Relaxed surfaces of Mo2CoB2 (Immm)

Miller indices refer to the conventional cell with roughly a = 7.1 Å, b = 4.6 Å, c = 3.2 Å. A slab's termination, or an adsorbate's site, needn't be the most stable one. Unless it was free, the lattice is the bulk crystal's, which may come from another functional.

A (211) slab (8 B, 4 Co and 8 Mo atoms), relaxed in r2SCAN:
20
Lattice="4.49 0 0 -1.1846 5.3982 0 0 0 21.711" pbc="T T F"
B 3.378 3.453 7.372
Mo 2.274 1.472 7.688
B -0.057 2.11 7.739
Co 0.064 0.056 7.783
Mo 1.158 4.026 7.967
B 1.246 0.045 9.398
Mo 3.353 3.49 9.634
Co 1.076 2.062 9.763
Mo 3.377 0.702 10.003
B 1.038 4.082 10.257
B 2.287 2.179 11.454
Mo 1.132 0.16 11.708
Co 2.249 4.199 11.948
Mo -0.028 2.771 12.077
B 3.264 0.817 12.313
Mo 2.167 2.235 13.744
Co -0.044 0.807 13.929
B 3.382 4.151 13.972
Mo 1.051 4.789 14.023
B -0.053 2.808 14.339

A (211) slab with H added as an adsorbate (16 B, 8 Co, 1 H and 16 Mo atoms), relaxed in r2SCAN with the first 20 atoms held:
41
Lattice="3.3054 5.3982 0 -5.6746 5.3982 0 0 0 21.711" pbc="T T F"
B -1.112 3.453 6.122
B -2.296 8.852 6.122
Mo -3.4 6.87 6.438
Mo 1.09 6.87 6.438
B -0.057 2.11 6.489
Co -5.611 5.454 6.533
Co -1.121 5.454 6.533
B -1.242 7.508 6.489
Mo -3.332 4.026 6.717
Mo 1.158 4.026 6.717
B -4.429 5.444 8.148
B 0.061 5.444 8.148
Mo -1.137 3.49 8.384
Mo -2.322 8.888 8.384
Co 1.076 2.062 8.513
Co -0.109 7.46 8.513
Mo -2.297 6.1 8.753
Mo 2.193 6.1 8.753
B -3.452 4.082 9.007
B 1.038 4.082 9.007
B -2.199 2.179 10.212
B -3.385 7.572 10.202
Mo -4.545 5.554 10.481
Mo -0.044 5.563 10.462
Co -2.236 4.202 10.692
Co 2.247 4.192 10.686
Mo -0.029 2.772 10.832
Mo -1.209 8.173 10.823
B -2.405 6.22 11.062
B 2.102 6.213 11.063
Mo -2.318 2.237 12.51
Mo -3.484 7.644 12.486
Co -0.033 0.851 12.733
B -1.084 4.165 12.656
Co -1.223 6.22 12.673
B -2.276 9.569 12.653
Mo -3.42 4.78 12.772
Mo 1.058 4.797 12.784
B -0.003 2.857 13.065
B -1.234 8.224 13.082
H 1.873 6.284 13.716

A (211) slab with H added as an adsorbate (16 B, 8 Co, 1 H and 16 Mo atoms), relaxed in r2SCAN with the first 20 atoms held:
41
Lattice="3.3054 5.3982 0 -5.6746 5.3982 0 0 0 21.711" pbc="T T F"
B -1.112 3.453 6.122
B -2.296 8.852 6.122
Mo -3.4 6.87 6.438
Mo 1.09 6.87 6.438
B -0.057 2.11 6.489
Co -5.611 5.454 6.533
Co -1.121 5.454 6.533
B -1.242 7.508 6.489
Mo -3.332 4.026 6.717
Mo 1.158 4.026 6.717
B -4.429 5.444 8.148
B 0.061 5.444 8.148
Mo -1.137 3.49 8.384
Mo -2.322 8.888 8.384
Co 1.076 2.062 8.513
Co -0.109 7.46 8.513
Mo -2.297 6.1 8.753
Mo 2.193 6.1 8.753
B -3.452 4.082 9.007
B 1.038 4.082 9.007
B -2.196 2.178 10.207
B -3.389 7.568 10.208
Mo -4.544 5.556 10.467
Mo -0.041 5.558 10.465
Co -2.24 4.204 10.697
Co 2.247 4.185 10.672
Mo -0.027 2.771 10.832
Mo -1.211 8.178 10.823
B -2.407 6.22 11.064
B 2.106 6.202 11.083
Mo -2.305 2.237 12.492
Mo -3.493 7.646 12.506
B -2.289 9.555 12.618
Co -0.026 0.836 12.747
B -1.124 4.176 12.729
Co -1.216 6.219 12.671
Mo -3.432 4.776 12.788
Mo 1.051 4.795 12.752
B -0.067 2.857 13.086
B -1.223 8.21 13.067
H -4.261 6.279 13.673

A (211) slab with N added as an adsorbate (16 B, 8 Co, 16 Mo and 1 N atoms), relaxed in r2SCAN with the first 20 atoms held:
41
Lattice="3.3054 5.3982 0 -5.6746 5.3982 0 0 0 21.711" pbc="T T F"
B -1.112 3.453 6.122
B -2.296 8.852 6.122
Mo -3.4 6.87 6.438
Mo 1.09 6.87 6.438
B -0.057 2.11 6.489
Co -5.611 5.454 6.533
Co -1.121 5.454 6.533
B -1.242 7.508 6.489
Mo -3.332 4.026 6.717
Mo 1.158 4.026 6.717
B -4.429 5.444 8.148
B 0.061 5.444 8.148
Mo -1.137 3.49 8.384
Mo -2.322 8.888 8.384
Co 1.076 2.062 8.513
Co -0.109 7.46 8.513
Mo -2.297 6.1 8.753
Mo 2.193 6.1 8.753
B -3.452 4.082 9.007
B 1.038 4.082 9.007
B -2.194 2.192 10.21
B -3.392 7.567 10.203
Mo -4.558 5.559 10.465
Mo -0.033 5.56 10.454
Co 2.24 4.181 10.639
Co -2.229 4.233 10.724
Mo -0.028 2.757 10.843
Mo -1.21 8.18 10.804
B -2.436 6.238 11.052
B 2.127 6.185 11.096
Mo -2.303 2.193 12.498
B -2.288 9.559 12.454
Co -1.205 6.177 12.606
Mo -3.493 7.642 12.558
B -1.147 4.161 12.71
Mo 1.052 4.782 12.739
Co 0.008 0.86 12.832
Mo -3.472 4.764 12.876
B -1.21 8.174 13.031
B -0.131 2.881 13.109
N -4.004 6.29 13.839

A (211) slab with N added as an adsorbate (16 B, 8 Co, 16 Mo and 1 N atoms), relaxed in r2SCAN with the first 20 atoms held:
41
Lattice="3.3054 5.3982 0 -5.6746 5.3982 0 0 0 21.711" pbc="T T F"
B -1.112 3.453 6.122
B -2.296 8.852 6.122
Mo -3.4 6.87 6.438
Mo 1.09 6.87 6.438
B -0.057 2.11 6.489
Co -5.611 5.454 6.533
Co -1.121 5.454 6.533
B -1.242 7.508 6.489
Mo -3.332 4.026 6.717
Mo 1.158 4.026 6.717
B -4.429 5.444 8.148
B 0.061 5.444 8.148
Mo -1.137 3.49 8.384
Mo -2.322 8.888 8.384
Co 1.076 2.062 8.513
Co -0.109 7.46 8.513
Mo -2.297 6.1 8.753
Mo 2.193 6.1 8.753
B -3.452 4.082 9.007
B 1.038 4.082 9.007
B -2.201 2.169 10.202
B -3.392 7.585 10.217
Mo -0.065 5.557 10.445
Mo -4.531 5.572 10.472
Co -2.254 4.188 10.673
Co 2.242 4.221 10.721
Mo -0.014 2.78 10.844
Mo -1.22 8.16 10.82
B 2.065 6.237 11.035
B -2.383 6.197 11.057
Mo -2.314 2.241 12.495
B -1.114 4.188 12.478
B -2.216 9.547 12.535
Co -0.105 0.76 12.635
Mo -3.488 7.614 12.57
Co -1.199 6.245 12.687
Mo -3.402 4.808 12.774
Mo 1.062 4.783 12.858
B -1.187 8.23 13.076
B -0.152 2.74 13.239
N 0.992 3.17 13.987
